Relaxed surfaces of KLaHfO4 (P4/nmm)

Miller indices refer to the conventional cell with roughly a = 4.0 Å, c = 13.8 Å. A slab's termination, or an adsorbate's site, needn't be the most stable one. Unless it was free, the lattice is the bulk crystal's, which may come from another functional.

A (001) slab (2 Hf, 2 K, 2 La and 8 O atoms), relaxed in r2SCAN:
14
Lattice="4.0305 0 0 0 4.0305 0 0 0 27.1872" pbc="T T F"
K 3.023 3.023 7.842
O 1.008 1.008 8.1
Hf 1.008 1.008 9.976
O 3.023 1.008 10.528
O 1.008 3.023 10.528
La 3.023 3.023 12.316
O 3.023 1.008 13.594
O 1.008 3.023 13.594
La 1.008 1.008 14.871
O 3.023 1.008 16.659
O 1.008 3.023 16.659
Hf 3.023 3.023 17.211
O 3.023 3.023 19.087
K 1.008 1.008 19.346

A (101) slab (6 Hf, 6 K, 6 La and 24 O atoms), relaxed in r2SCAN:
42
Lattice="4.0305 0 0 0 14.5186 0 0 0 27.491" pbc="T T F"
O 3.023 2.809 7.676
Hf 1.008 3.228 8.146
O 1.008 4.945 8.829
O 1.008 13.758 8.809
La 3.023 0.306 9.228
K 1.008 7.544 9.357
O 1.008 2.119 9.745
O 3.023 10.317 10.185
La 1.008 11.872 10.421
K 3.023 4.735 10.648
O 3.023 13.207 10.794
O 3.023 7.324 11.171
O 3.023 1.55 11.603
Hf 3.023 9.136 11.781
Hf 1.008 2.049 11.871
O 1.008 9.57 12.033
O 1.008 3.836 12.463
O 1.008 12.494 12.707
K 1.008 6.48 13.063
La 3.023 13.771 13.114
O 1.008 0.904 13.55
O 3.023 9.139 13.941
K 3.023 3.563 14.428
La 1.008 10.79 14.377
O 3.023 12.067 14.784
O 3.023 6.207 15.028
O 3.023 0.473 15.458
Hf 3.023 7.994 15.62
Hf 1.008 0.907 15.71
O 1.008 8.493 15.888
O 1.008 2.719 16.32
O 1.008 11.354 16.697
K 1.008 5.308 16.843
La 3.023 12.69 17.07
O 1.008 14.244 17.306
O 3.023 7.924 17.746
K 3.023 2.499 18.134
La 1.008 9.737 18.263
O 3.023 5.098 18.662
O 3.023 10.804 18.682
Hf 3.023 6.815 19.345
O 1.008 7.234 19.814

A (110) slab (8 Hf, 8 K, 8 La and 32 O atoms), relaxed in r2SCAN:
56
Lattice="5.7 0 0 0 13.9479 0 0 0 27.0399" pbc="T T F"
O 3.824 10.793 8.174
O 2.103 2.206 8.336
O 0.536 12.528 8.507
K 2.856 8.354 8.75
La 0.166 1.01 9.125
O 2.821 5.454 9.093
O 0.217 8.782 9.11
K 0.042 6.129 9.158
Hf 5.502 10.663 9.174
La 2.782 12.5 9.237
Hf 2.858 3.586 9.489
O 4.587 3.044 10.412
O 4.254 0.035 10.51
O 1.415 0.189 10.699
O 1.534 11.053 10.675
O 4.354 11.022 10.823
O 1.644 3.325 10.996
O 5.611 5.627 12.049
K 0.015 8.344 11.953
La 2.937 1.302 12.085
Hf 5.673 3.755 12.116
K 2.791 5.966 12.077
O 2.851 8.535 12.143
Hf 2.851 10.409 12.122
La 0.042 12.716 12.078
O 4.079 3.221 13.329
O 1.531 0.091 13.543
O 4.381 0.091 13.496
O 1.399 11.024 13.476
O 4.249 11.024 13.564
O 1.229 3.221 13.711
Hf 2.823 3.755 14.924
O 0.001 8.535 14.897
Hf 0.001 10.409 14.918
La 0.087 1.302 14.955
O 2.761 5.627 14.991
K 5.641 5.966 14.963
La 2.892 12.716 14.962
K 2.865 8.344 15.087
O 4.494 3.325 16.044
O 1.504 11.022 16.216
O 4.265 0.189 16.341
O 4.384 11.053 16.365
O 1.404 0.035 16.53
O 1.737 3.044 16.628
Hf 0.008 3.586 17.551
La 5.632 12.5 17.803
La 3.016 1.01 17.915
O 5.671 5.454 17.947
K 2.892 6.129 17.882
O 3.067 8.782 17.93
Hf 2.652 10.663 17.866
K 0.006 8.354 18.29
O 3.386 12.528 18.533
O 4.953 2.206 18.704
O 0.974 10.793 18.866
